Relaxed surfaces of SnF2 (P41212)

Miller indices refer to the conventional cell with roughly a = 5.0 Å, c = 8.3 Å. A slab's termination, or an adsorbate's site, needn't be the most stable one. Unless it was free, the lattice is the bulk crystal's, which may come from another functional.

A (101) slab (40 F and 20 Sn atoms), relaxed in r2SCAN+rVV10 with the first 24 atoms held:
60
Lattice="5.075 0 0 0 9.7243 0 0 0 34.9869" pbc="T T F"
F 3.828 6.663 13.45
Sn 0.084 0.845 13.778
F 3.784 2.471 13.86
F 3.231 9.414 14.433
F 1.844 4.529 14.471
Sn 2.453 7.476 14.86
Sn 4.991 4.471 15.798
F 0.694 2.534 16.225
F 4.381 7.419 16.187
F 1.247 9.476 16.798
Sn 2.622 1.378 16.88
F 1.291 5.285 17.208
F 3.828 4.014 17.779
Sn 0.084 7.921 18.107
F 3.784 9.547 18.189
F 1.844 1.88 18.8
F 3.231 6.765 18.762
Sn 2.453 4.828 19.189
Sn 4.991 1.823 20.127
F 4.381 4.77 20.516
F 0.694 9.61 20.554
F 1.247 6.828 21.127
Sn 2.622 8.454 21.209
F 1.291 2.637 21.537
Sn 5.031 0.124 7.431
F 4.487 2.316 7.864
F 0.764 7.939 8.067
F 0.833 5.047 8.238
Sn 2.387 6.418 8.286
F 1.542 0.799 8.569
F 4.004 9.529 9.24
F 3.43 4.696 9.334
Sn 5.047 3.398 9.539
F 1.905 6.787 10.275
F 3.152 2.251 10.372
Sn 2.477 0.338 10.622
Sn 5.028 7.006 11.526
F 4.353 0.351 11.91
F 0.619 5.132 12.103
F 1.241 2.383 12.568
Sn 2.586 4.004 12.582
F 1.302 7.826 12.882
F 3.84 1.474 22.105
Sn 0.049 5.295 22.405
F 3.778 6.916 22.419
F 3.157 4.168 22.884
F 1.816 8.948 23.077
Sn 2.49 2.293 23.461
Sn 5.014 8.962 24.365
F 0.615 7.048 24.615
F 4.443 2.512 24.712
Sn 2.509 5.902 25.448
F 0.893 4.603 25.653
F 1.466 9.495 25.746
F 4.079 8.5 26.418
Sn 4.924 2.881 26.701
F 3.37 4.252 26.749
F 3.302 1.36 26.92
F 1.95 6.983 27.123
Sn 2.493 9.175 27.556
